Relaxed structures from a DFT study of B on Si's site next to interstitial O in SiGe (F-43m)

They can include metastable forms and reference structures, such as a clean host or a free molecule. Learned potentials proposed many of the starting structures, and made any amorphous part.

A periodic cell (BGe128OSi127, charge -1), relaxed in HSE06:
257
Lattice="-11.1025 11.1025 11.1025 11.1025 -11.1025 11.1025 11.1025 11.1025 -11.1025" pbc="T T T"
Si 9.721 9.713 -9.71
Ge 8.329 8.328 -8.32
Si 6.937 9.716 -6.936
Si 12.485 9.711 -6.946
Si 9.707 12.491 -6.935
Ge 11.1 8.325 -5.551
Ge 8.324 5.554 -5.55
Ge 5.546 8.334 -5.544
Ge 8.315 11.106 -5.539
Ge 5.552 13.883 -5.548
Si 4.166 4.164 -4.161
Si 6.937 6.942 -4.161
Si 12.491 6.921 -4.181
Si 4.159 9.721 -4.153
Si 9.709 9.713 -4.161
Si 4.162 15.264 -4.158
Si 6.918 12.488 -4.143
Ge 2.775 2.78 -2.773
Ge 11.098 5.549 -2.782
Ge 16.648 5.547 -2.783
Ge 5.546 5.559 -2.77
Ge 8.317 8.332 -2.77
Ge 13.875 8.316 -2.786
Ge 11.098 11.101 -2.774
Ge 2.779 13.88 -2.761
Ge 8.32 13.879 -2.774
Ge 2.765 8.361 -2.746
Ge 5.516 11.112 -2.741
Si 15.262 1.391 -1.393
Si 1.387 4.171 -1.385
Si 6.939 4.165 -1.393
Si 12.49 4.161 -1.394
Si 9.711 6.939 -1.391
Si 4.156 6.953 -1.383
Si 6.924 9.717 -1.381
Si 12.488 9.707 -1.393
Si 9.708 12.487 -1.384
Si 1.378 15.248 -1.369
Si 6.931 15.262 -1.383
Si 4.162 18.037 -1.385
Si 1.397 9.773 -1.343
Si 4.107 12.474 -1.328
Ge 13.881 0.001 0
Ge 19.442 0.003 0.012
Ge 5.55 2.779 -0.003
Ge 11.1 2.779 -0.003
Ge 16.652 2.78 -0.003
Ge 2.764 5.57 0.007
Ge 8.314 5.562 0
Ge 13.877 5.55 -0.004
Ge 11.099 8.326 -0.001
Ge -0.003 8.364 0.003
Ge 5.509 8.364 0.014
Ge 8.316 11.104 0.004
Ge 5.533 13.878 0.001
Ge 2.779 16.64 -0.001
Ge 0.006 19.427 0.002
Ge 0.135 13.788 0.091
Ge 2.606 11.258 0.151
B 1.368 12.557 1.322
Si 15.27 -1.387 1.39
Si 1.389 1.389 1.385
Si 6.939 1.388 1.385
Si 12.491 1.392 1.388
Si 18.041 1.392 1.388
Si -1.384 4.17 1.391
Si 4.16 4.169 1.385
Si 9.71 4.169 1.385
Si 15.276 4.176 1.389
Si 12.491 6.939 1.386
Si 1.388 6.966 1.406
Si 6.917 6.957 1.386
Si 9.71 9.715 1.387
Si 4.099 9.769 1.389
Si 6.923 12.489 1.39
Si -1.352 15.242 1.358
Si 4.107 15.207 1.405
Si 1.388 18.03 1.386
Ge -0.109 11.511 2.368
Ge 2.606 13.728 2.621
Ge 13.866 -2.762 2.776
Ge -0.002 0.002 2.777
Ge 5.551 -0.002 2.773
Ge 11.101 -0.001 2.774
Ge 16.653 0.004 2.779
Ge -2.776 2.781 2.776
Ge 2.778 2.777 2.775
Ge 8.339 2.764 2.774
Ge 13.884 2.783 2.775
Ge 5.581 5.521 2.778
Ge 0.008 5.558 2.779
Ge 11.103 5.552 2.775
Ge 2.856 8.269 2.802
Ge 8.321 8.328 2.775
Ge -2.715 8.393 2.766
Ge 5.535 11.1 2.779
Ge 11.098 11.092 2.787
Ge 8.316 13.875 2.775
Ge -0.007 16.645 2.773
Ge 5.516 16.62 2.767
Ge 2.773 19.424 2.771
O 0.458 10.314 3.569
Si 4.099 12.49 4.11
Si -1.436 12.599 4.06
Si 1.397 15.222 4.106
Si 9.709 -4.165 4.166
Si 15.247 -4.141 4.169
Si 6.937 -1.39 4.162
Si 12.485 -1.38 4.168
Si 4.167 1.387 4.164
Si 9.721 1.384 4.166
Si 15.265 1.392 4.167
Si 6.96 4.144 4.166
Si -4.159 4.17 4.167
Si 1.391 4.162 4.167
Si 12.492 4.166 4.164
Si 4.215 6.888 4.182
Si 9.714 6.941 4.161
Si -1.354 6.963 4.173
Si -4.15 9.727 4.153
Si 6.934 9.717 4.162
Si 12.491 9.708 4.171
Si 9.71 12.492 4.164
Si 6.924 15.26 4.162
Si -1.386 18.039 4.163
Si 4.159 18.032 4.158
Si 1.569 9.504 4.376
Ge 5.546 -2.782 5.545
Ge 2.763 0 5.539
Ge -2.766 5.568 5.541
Ge -5.54 8.336 5.544
Ge -2.715 11.113 5.487
Ge -0.003 13.875 5.515
Ge 5.509 13.865 5.515
Ge 2.765 16.625 5.518
Ge 13.875 -5.54 5.563
Ge 11.1 -2.776 5.554
Ge 8.33 -0.006 5.551
Ge 13.875 0.006 5.557
Ge -0.004 2.777 5.552
Ge 5.567 2.764 5.557
Ge 11.109 2.774 5.554
Ge 2.794 5.525 5.568
Ge 8.336 5.547 5.551
Ge 13.883 5.553 5.553
Ge 5.572 8.315 5.564
Ge 11.102 8.321 5.558
Ge 2.856 11.077 5.61
Ge 8.321 11.104 5.551
Ge -5.545 13.878 5.553
Ge 0.061 8.209 5.67
Si 9.711 -6.935 6.94
Si 6.937 -4.165 6.937
Si 4.144 -1.392 6.918
Si 9.716 -1.386 6.943
Si 1.381 1.385 6.937
Si 6.955 1.383 6.949
Si 4.178 4.143 6.949
Si -1.393 4.164 6.94
Si 9.721 4.166 6.938
Si -4.159 6.944 6.936
Si 6.954 6.932 6.947
Si 12.491 6.932 6.947
Si -6.933 9.715 6.936
Si -1.354 9.706 6.916
Si 9.714 9.718 6.938
Si -4.125 12.478 6.908
Si 1.388 12.473 6.913
Si 6.917 12.493 6.922
Si -1.38 15.256 6.927
Si 4.156 15.262 6.927
Si 12.491 -4.145 6.958
Si 12.491 1.39 6.951
Si 1.42 6.844 7.035
Si 4.216 9.697 6.991
Ge 11.098 -5.544 8.33
Ge 8.324 -2.776 8.325
Ge 5.522 0 8.296
Ge 11.095 0.003 8.336
Ge 2.769 2.767 8.33
Ge 8.349 2.78 8.338
Ge 5.558 5.547 8.332
Ge 11.108 5.54 8.339
Ge -5.548 5.554 8.325
Ge -8.322 8.326 8.326
Ge -2.766 8.338 8.311
Ge 8.336 8.328 8.331
Ge -5.532 11.106 8.309
Ge 0.008 11.1 8.321
Ge -2.771 13.877 8.32
Ge 2.764 13.873 8.309
Ge 8.314 13.88 8.316
Ge -0.006 5.496 8.383
Ge 2.794 8.311 8.354
Ge 5.581 11.101 8.358
Si 9.71 -9.711 9.71
Si 6.939 -6.933 9.714
Si 4.166 -4.165 9.714
Si 9.722 -4.151 9.725
Si 6.894 -1.387 9.669
Si 4.155 1.383 9.711
Si 9.751 1.419 9.739
Si 6.946 4.164 9.715
Si -1.393 6.939 9.715
Si 4.177 6.929 9.736
Si 9.721 6.941 9.713
Si -9.713 9.715 9.713
Si -4.159 9.712 9.709
Si 1.391 9.712 9.717
Si 6.96 9.713 9.735
Si -6.929 12.49 9.704
Si -1.384 12.488 9.709
Si 1.387 4.127 9.752
Ge 8.254 0.031 11.011
Ge 11.1 -8.323 11.1
Ge 8.331 -5.543 11.104
Ge 5.557 -2.776 11.103
Ge 2.773 -0.008 11.103
Ge -0.006 2.751 11.128
Ge 5.534 2.786 11.093
Ge 2.77 5.548 11.112
Ge 8.349 5.541 11.099
Ge -2.783 5.55 11.103
Ge -5.55 8.324 11.099
Ge -0.004 8.327 11.102
Ge 5.567 8.322 11.115
Ge -8.321 11.104 11.096
Ge -2.776 11.103 11.098
Si 9.667 -1.283 12.383
Si 6.977 -4.132 12.503
Si 4.166 -1.389 12.49
Si 1.388 1.372 12.507
Si 6.922 1.407 12.471
Si -1.394 4.161 12.494
Si 4.155 4.168 12.496
Si -4.185 6.92 12.494
Si 1.381 6.942 12.494
Si 6.955 6.93 12.495
Si -6.94 9.712 12.487
Si -1.396 9.711 12.491
Ge 8.253 2.868 13.848
Ge 5.57 -5.532 13.876
Ge 2.777 -2.776 13.879
Ge 5.554 0.008 13.871
Ge 2.773 2.776 13.887
Ge -0.005 5.551 13.881
Ge 5.521 5.583 13.879
Ge -2.788 8.316 13.876
Si 4.17 -4.16 15.267
Si 4.166 1.389 15.268
Si 1.386 4.17 15.274
Si 6.894 4.21 15.266
Ge -2.786 5.546 16.649
Ge 2.778 0 16.655
Ge -0.004 2.777 16.656
Si 1.388 1.391 18.042
Ge 0 0.002 19.43

A periodic cell (BGe128OSi127, charge -1), relaxed in DD-r2SCAN (7.7% exact exchange):
257
Lattice="-11.0769 11.0769 11.0769 11.0769 -11.0769 11.0769 11.0769 11.0769 -11.0769" pbc="T T T"
Si 9.7 9.691 -9.689
Ge 8.311 8.309 -8.302
Si 6.922 9.694 -6.921
Si 12.457 9.689 -6.931
Si 9.686 12.462 -6.92
Ge 8.306 5.541 -5.538
Ge 5.534 8.315 -5.533
Ge 11.075 8.306 -5.539
Ge 8.297 11.08 -5.528
Ge 5.54 13.851 -5.536
Si 4.157 4.155 -4.152
Si 6.922 6.926 -4.153
Si 12.463 6.905 -4.172
Si 9.688 9.691 -4.153
Si 4.15 9.699 -4.145
Si 6.903 12.459 -4.135
Si 4.153 15.229 -4.149
Ge 2.769 2.774 -2.768
Ge 5.534 5.547 -2.765
Ge 11.073 5.536 -2.777
Ge 16.611 5.534 -2.778
Ge 8.299 8.313 -2.764
Ge 13.844 8.297 -2.78
Ge 11.073 11.075 -2.769
Ge 2.773 13.848 -2.756
Ge 8.301 13.847 -2.769
Ge 2.759 8.341 -2.741
Ge 5.505 11.087 -2.737
Si 1.385 4.162 -1.383
Si 6.924 4.155 -1.391
Si 12.462 4.152 -1.393
Si 4.147 6.937 -1.381
Si 9.689 6.923 -1.389
Si 6.909 9.695 -1.379
Si 12.461 9.685 -1.391
Si 9.687 12.459 -1.382
Si 1.376 15.213 -1.367
Si 6.915 15.227 -1.381
Si 4.153 17.995 -1.383
Si 1.395 9.75 -1.342
Si 4.099 12.446 -1.327
Ge 13.85 0.002 -0.002
Ge 19.397 0.003 0.011
Ge 5.538 2.773 -0.004
Ge 11.076 2.772 -0.005
Ge 16.615 2.773 -0.004
Ge 8.296 5.549 -0.002
Ge 13.846 5.537 -0.005
Ge 2.758 5.557 0.005
Ge -0.002 8.345 0.003
Ge 5.498 8.344 0.012
Ge 11.074 8.306 -0.002
Ge 8.298 11.078 0.002
Ge 5.522 13.846 0
Ge 2.773 16.602 -0.002
Ge 0.007 19.383 0.001
Ge 2.604 11.229 0.147
Ge 0.132 13.758 0.088
B 1.366 12.527 1.319
Si 15.235 -1.384 1.385
Si 1.387 1.386 1.38
Si 6.924 1.385 1.38
Si 12.463 1.389 1.383
Si 18 1.389 1.384
Si -1.38 4.161 1.387
Si 4.151 4.16 1.381
Si 9.688 4.159 1.38
Si 15.242 4.166 1.384
Si 6.903 6.94 1.382
Si 12.463 6.923 1.382
Si 1.385 6.95 1.403
Si 4.091 9.745 1.385
Si 9.688 9.693 1.383
Si 6.908 12.461 1.385
Si -1.349 15.209 1.354
Si 4.099 15.173 1.4
Si 1.386 17.989 1.381
Ge -0.113 11.485 2.361
Ge 2.604 13.699 2.617
Ge 13.835 -2.756 2.769
Ge -0.001 0.002 2.77
Ge 5.539 -0.002 2.765
Ge 11.076 0 2.767
Ge 16.616 0.004 2.771
Ge -2.769 2.775 2.768
Ge 2.773 2.77 2.767
Ge 8.32 2.759 2.766
Ge 13.853 2.776 2.767
Ge 0.009 5.545 2.772
Ge 5.568 5.509 2.771
Ge 11.078 5.539 2.767
Ge 2.848 8.252 2.795
Ge 8.303 8.309 2.768
Ge -2.707 8.373 2.759
Ge 5.523 11.074 2.772
Ge 11.074 11.066 2.78
Ge 8.298 13.844 2.768
Ge -0.006 16.608 2.765
Ge 5.505 16.583 2.759
Ge 2.767 19.38 2.763
O 0.446 10.285 3.564
Si -1.433 12.572 4.05
Si 9.692 6.925 4.15
Si -4.139 9.704 4.142
Si 4.091 12.46 4.101
Si 1.395 15.187 4.096
Si 4.15 17.99 4.147
Si 9.688 -4.155 4.155
Si 15.212 -4.131 4.158
Si 6.922 -1.387 4.152
Si 12.457 -1.377 4.157
Si 4.158 1.384 4.153
Si 9.7 1.381 4.155
Si 15.231 1.389 4.156
Si 6.944 4.135 4.155
Si -4.149 4.161 4.156
Si 1.389 4.153 4.157
Si 12.464 4.156 4.153
Si -1.348 6.947 4.163
Si 4.205 6.874 4.171
Si 6.919 9.694 4.151
Si 12.463 9.686 4.16
Si 6.909 15.225 4.151
Si -1.382 17.997 4.152
Si 1.563 9.482 4.365
Ge 13.844 -5.527 5.549
Ge 5.534 -2.775 5.531
Ge 11.075 -2.769 5.54
Ge 2.758 0 5.525
Ge 8.311 -0.006 5.537
Ge 13.844 0.006 5.543
Ge -0.003 2.77 5.538
Ge 5.555 2.758 5.543
Ge 11.084 2.768 5.54
Ge 8.317 5.535 5.537
Ge 13.852 5.54 5.539
Ge -2.758 5.556 5.527
Ge -5.526 8.316 5.529
Ge 5.559 8.296 5.549
Ge 11.077 8.302 5.544
Ge -2.707 11.087 5.473
Ge 8.303 11.078 5.537
Ge -5.532 13.846 5.539
Ge -0.002 13.843 5.501
Ge 5.498 13.833 5.502
Ge 2.759 16.587 5.505
Ge 2.789 5.512 5.554
Ge 2.848 11.05 5.594
Ge 0.063 8.188 5.658
Si 9.689 -6.919 6.923
Si 6.922 -4.155 6.92
Si 12.463 -4.136 6.941
Si 4.136 -1.389 6.9
Si 9.695 -1.383 6.925
Si 1.379 1.382 6.92
Si 6.939 1.38 6.931
Si 12.463 1.388 6.934
Si 4.169 4.134 6.932
Si -1.388 4.154 6.923
Si 9.699 4.157 6.921
Si -4.149 6.928 6.918
Si 6.938 6.916 6.93
Si 12.463 6.917 6.929
Si -6.916 9.692 6.919
Si -1.348 9.683 6.898
Si 9.692 9.696 6.921
Si -4.115 12.449 6.891
Si 1.385 12.443 6.895
Si 6.903 12.464 6.906
Si -1.376 15.221 6.91
Si 4.147 15.227 6.909
Si 1.418 6.828 7.018
Si 4.206 9.675 6.973
Ge 11.073 -5.531 8.31
Ge 8.306 -2.769 8.305
Ge 5.509 0 8.275
Ge 11.071 0.004 8.315
Ge 2.764 2.761 8.31
Ge 8.329 2.774 8.317
Ge -5.535 5.542 8.304
Ge 5.546 5.535 8.311
Ge 11.083 5.528 8.318
Ge -8.302 8.307 8.306
Ge -2.758 8.319 8.29
Ge 2.789 8.292 8.334
Ge 8.317 8.309 8.311
Ge -5.519 11.08 8.289
Ge 0.009 11.074 8.301
Ge 5.568 11.075 8.337
Ge -2.764 13.845 8.299
Ge 2.758 13.84 8.289
Ge 8.296 13.848 8.297
Ge -0.004 5.483 8.363
Si 6.879 -1.383 9.645
Si 9.689 -9.688 9.687
Si 6.924 -6.917 9.691
Si 4.157 -4.156 9.691
Si 9.701 -4.141 9.702
Si 4.146 1.38 9.687
Si 9.728 1.416 9.714
Si 1.385 4.117 9.728
Si 6.93 4.155 9.691
Si -1.389 6.923 9.692
Si 4.169 6.914 9.712
Si 9.699 6.925 9.689
Si -9.689 9.693 9.69
Si -4.149 9.69 9.685
Si 1.389 9.689 9.693
Si 6.944 9.691 9.711
Si -6.912 12.462 9.68
Si -1.38 12.459 9.685
Si 4.151 12.465 9.686
Ge 8.235 0.032 10.984
Ge 11.076 -8.303 11.074
Ge 8.313 -5.53 11.078
Ge 5.545 -2.77 11.077
Ge 2.768 -0.007 11.076
Ge -0.005 2.744 11.101
Ge 5.521 2.78 11.066
Ge -2.776 5.538 11.076
Ge 2.764 5.536 11.085
Ge 8.329 5.529 11.072
Ge -5.537 8.305 11.072
Ge -0.003 8.308 11.075
Ge 5.555 8.303 11.088
Ge -8.301 11.079 11.069
Ge -2.769 11.077 11.071
Si 9.644 -1.281 12.351
Si 6.905 1.405 12.441
Si 6.962 -4.122 12.473
Si 4.158 -1.385 12.46
Si 1.386 1.368 12.477
Si -1.39 4.151 12.464
Si 4.146 4.159 12.466
Si -4.174 6.904 12.464
Si 1.379 6.926 12.464
Si 6.939 6.915 12.465
Si -6.923 9.69 12.457
Si -1.391 9.689 12.461
Ge 5.558 -5.52 13.843
Ge 2.772 -2.77 13.846
Ge 5.542 0.008 13.838
Ge 8.234 2.863 13.814
Ge -0.004 5.538 13.848
Ge 5.509 5.571 13.846
Ge -2.78 8.297 13.843
Ge 2.768 2.77 13.853
Si 4.161 -4.15 15.23
Si -1.389 1.386 15.23
Si 4.158 1.386 15.231
Si 1.384 4.16 15.237
Si 6.878 4.201 15.229
Ge 2.772 0 16.616
Ge -0.003 2.771 16.616
Ge -2.778 5.533 16.61
Si 1.386 1.387 18
Ge 0.001 0.002 19.384

A periodic cell (BGe128OSi127, charge -1), relaxed in r2SCAN:
257
Lattice="-11.0934 11.0934 11.0934 11.0934 -11.0934 11.0934 11.0934 11.0934 -11.0934" pbc="T T T"
Si 9.714 9.705 -9.703
Ge 8.324 8.321 -8.315
Si 6.932 9.709 -6.931
Si 12.475 9.704 -6.941
Si 9.7 12.481 -6.93
Ge 8.318 5.549 -5.547
Ge 5.542 8.328 -5.541
Ge 11.092 8.318 -5.547
Ge 8.309 11.097 -5.536
Ge 5.549 13.872 -5.544
Si 4.163 4.161 -4.158
Si 6.932 6.936 -4.159
Si 12.481 6.916 -4.178
Si 4.156 9.713 -4.151
Si 9.702 9.705 -4.159
Si 4.159 15.251 -4.155
Si 6.913 12.477 -4.141
Ge 2.773 2.778 -2.772
Ge 11.09 5.544 -2.781
Ge 16.635 5.543 -2.782
Ge 5.542 5.555 -2.769
Ge 8.311 8.326 -2.769
Ge 13.865 8.309 -2.785
Ge 11.09 11.092 -2.773
Ge 2.777 13.868 -2.76
Ge 8.314 13.867 -2.773
Ge 2.764 8.354 -2.745
Ge 5.513 11.103 -2.741
Si 1.387 4.168 -1.385
Si 6.934 4.161 -1.393
Si 12.48 4.158 -1.395
Si 4.153 6.947 -1.383
Si 9.704 6.934 -1.391
Si 6.919 9.71 -1.381
Si 12.479 9.7 -1.393
Si 9.702 12.477 -1.384
Si 1.378 15.235 -1.368
Si 6.926 15.25 -1.383
Si 4.159 18.022 -1.385
Si 1.397 9.765 -1.343
Si 4.105 12.464 -1.329
Ge 13.87 0.002 -0.002
Ge 19.426 0.003 0.01
Ge 5.546 2.777 -0.005
Ge 11.092 2.776 -0.005
Ge 16.639 2.778 -0.004
Ge 13.867 5.546 -0.005
Ge 2.762 5.566 0.005
Ge 8.309 5.558 -0.002
Ge 11.091 8.319 -0.002
Ge -0.002 8.358 0.003
Ge 5.506 8.356 0.012
Ge 8.311 11.095 0.002
Ge 5.53 13.867 0
Ge 2.777 16.627 -0.002
Ge 0.007 19.412 0.001
Ge 2.608 11.246 0.148
Ge 0.133 13.777 0.089
B 1.37 12.545 1.322
Si 15.258 -1.386 1.387
Si 1.389 1.388 1.382
Si 6.934 1.387 1.382
Si 12.482 1.391 1.385
Si 18.027 1.391 1.386
Si -1.382 4.167 1.389
Si 4.157 4.166 1.383
Si 9.703 4.166 1.382
Si 15.264 4.172 1.386
Si 12.481 6.934 1.384
Si 1.387 6.961 1.404
Si 6.913 6.95 1.384
Si 9.703 9.707 1.385
Si 4.098 9.76 1.387
Si 6.919 12.479 1.387
Si -1.351 15.232 1.356
Si 4.105 15.196 1.402
Si 1.388 18.016 1.383
Ge -0.114 11.502 2.364
Ge 2.608 13.719 2.621
Ge 13.855 -2.76 2.773
Ge -0.001 0.002 2.773
Ge 5.547 -0.002 2.769
Ge 11.092 0 2.771
Ge 16.641 0.004 2.775
Ge -2.773 2.779 2.773
Ge 2.777 2.775 2.772
Ge 8.332 2.763 2.77
Ge 13.873 2.781 2.771
Ge 5.576 5.518 2.775
Ge 11.095 5.547 2.771
Ge 0.009 5.553 2.776
Ge 2.851 8.266 2.799
Ge 8.315 8.321 2.772
Ge -2.711 8.386 2.763
Ge 5.532 11.091 2.776
Ge 11.09 11.083 2.784
Ge 8.311 13.864 2.772
Ge -0.006 16.632 2.769
Ge 5.513 16.607 2.763
Ge 2.772 19.409 2.767
O 0.434 10.295 3.575
Si -4.145 9.719 4.148
Si 4.098 12.479 4.107
Si -1.435 12.591 4.055
Si 1.397 15.21 4.102
Si 9.703 -4.161 4.161
Si 15.235 -4.137 4.164
Si 6.932 -1.389 4.158
Si 12.475 -1.379 4.163
Si 4.164 1.386 4.159
Si 9.714 1.383 4.161
Si 15.254 1.391 4.162
Si 6.954 4.142 4.161
Si -4.155 4.167 4.162
Si 1.391 4.159 4.163
Si 12.483 4.162 4.159
Si 4.211 6.885 4.177
Si 9.707 6.935 4.156
Si -1.35 6.958 4.169
Si 6.929 9.709 4.158
Si 12.481 9.7 4.167
Si 6.919 15.248 4.157
Si -1.384 18.024 4.158
Si 4.156 18.017 4.153
Si 1.563 9.495 4.372
Ge 5.542 -2.779 5.539
Ge 11.092 -2.773 5.548
Ge 2.762 0 5.533
Ge 8.324 -0.006 5.545
Ge -0.003 2.775 5.546
Ge 11.1 2.772 5.548
Ge 8.33 5.543 5.545
Ge 13.872 5.548 5.547
Ge -2.762 5.564 5.535
Ge -5.534 8.329 5.538
Ge -2.711 11.103 5.48
Ge 8.315 11.095 5.545
Ge -5.54 13.867 5.547
Ge -0.002 13.864 5.509
Ge 5.506 13.854 5.51
Ge 2.764 16.612 5.513
Ge 13.865 -5.536 5.557
Ge 13.865 0.006 5.551
Ge 5.563 2.762 5.551
Ge 2.793 5.52 5.562
Ge 5.568 8.309 5.558
Ge 11.094 8.314 5.552
Ge 2.852 11.067 5.601
Ge 0.063 8.198 5.668
Si 9.704 -6.929 6.933
Si 6.932 -4.161 6.93
Si 4.142 -1.39 6.91
Si 9.709 -1.385 6.936
Si 1.381 1.384 6.93
Si 6.949 1.382 6.941
Si 12.481 1.39 6.944
Si 4.175 4.14 6.942
Si -1.391 4.16 6.933
Si 9.714 4.163 6.931
Si -4.155 6.938 6.929
Si 6.948 6.927 6.94
Si 12.482 6.927 6.94
Si -6.926 9.707 6.929
Si -1.35 9.697 6.909
Si 9.707 9.71 6.931
Si -4.12 12.468 6.901
Si 1.387 12.462 6.906
Si 6.913 12.483 6.916
Si -1.378 15.243 6.92
Si 4.153 15.25 6.919
Si 12.481 -4.142 6.951
Si 1.42 6.836 7.03
Si 4.211 9.69 6.982
Ge 11.09 -5.539 8.322
Ge 8.318 -2.773 8.317
Ge 5.517 0 8.287
Ge 11.088 0.004 8.328
Ge 2.768 2.765 8.322
Ge 8.342 2.778 8.329
Ge -5.543 5.55 8.317
Ge 5.554 5.543 8.324
Ge 11.1 5.536 8.331
Ge -8.314 8.319 8.318
Ge -2.762 8.332 8.302
Ge 2.793 8.304 8.346
Ge 8.329 8.321 8.323
Ge -5.527 11.097 8.301
Ge 0.009 11.09 8.313
Ge 5.576 11.092 8.349
Ge -2.768 13.866 8.311
Ge 2.762 13.861 8.301
Ge 8.309 13.868 8.309
Ge -0.005 5.49 8.376
Si 9.703 -9.702 9.701
Si 6.934 -6.927 9.705
Si 4.163 -4.162 9.705
Si 9.715 -4.147 9.717
Si 6.888 -1.385 9.659
Si 4.152 1.382 9.701
Si 9.743 1.417 9.728
Si 1.387 4.123 9.743
Si 6.941 4.161 9.706
Si -1.391 6.933 9.706
Si 4.175 6.924 9.727
Si 9.714 6.935 9.703
Si -9.704 9.707 9.704
Si -4.155 9.704 9.7
Si 1.391 9.704 9.708
Si 6.954 9.706 9.725
Si -6.922 12.48 9.694
Si -1.382 12.478 9.699
Si 4.157 12.484 9.7
Ge 8.247 0.032 11
Ge 11.092 -8.315 11.09
Ge 8.325 -5.538 11.094
Ge 5.554 -2.774 11.093
Ge 2.772 -0.007 11.092
Ge -0.005 2.748 11.118
Ge 5.529 2.784 11.082
Ge -2.78 5.546 11.093
Ge 2.768 5.544 11.102
Ge 8.342 5.537 11.088
Ge -5.545 8.318 11.088
Ge -0.003 8.321 11.092
Ge 5.563 8.316 11.105
Ge -8.313 11.095 11.086
Ge -2.773 11.094 11.087
Si 9.658 -1.283 12.369
Si 6.973 -4.128 12.492
Si 4.164 -1.388 12.479
Si 1.388 1.37 12.496
Si 6.916 1.407 12.459
Si -1.392 4.158 12.483
Si 4.152 4.165 12.485
Si -4.18 6.914 12.482
Si 1.381 6.937 12.482
Si 6.949 6.925 12.484
Si -6.933 9.704 12.476
Si -1.393 9.704 12.479
Ge 8.246 2.867 13.834
Ge 5.567 -5.528 13.863
Ge 2.776 -2.774 13.866
Ge 5.551 0.008 13.858
Ge 2.772 2.774 13.874
Ge -0.004 5.546 13.868
Ge 5.517 5.579 13.866
Ge -2.784 8.309 13.863
Si 4.168 -4.156 15.253
Si -1.391 1.388 15.253
Si 4.164 1.388 15.254
Si 1.386 4.166 15.26
Si 6.888 4.207 15.252
Ge 2.776 0 16.64
Ge -0.003 2.775 16.641
Ge -2.782 5.542 16.634
Si 1.388 1.39 18.026
Ge 0.001 0.002 19.412
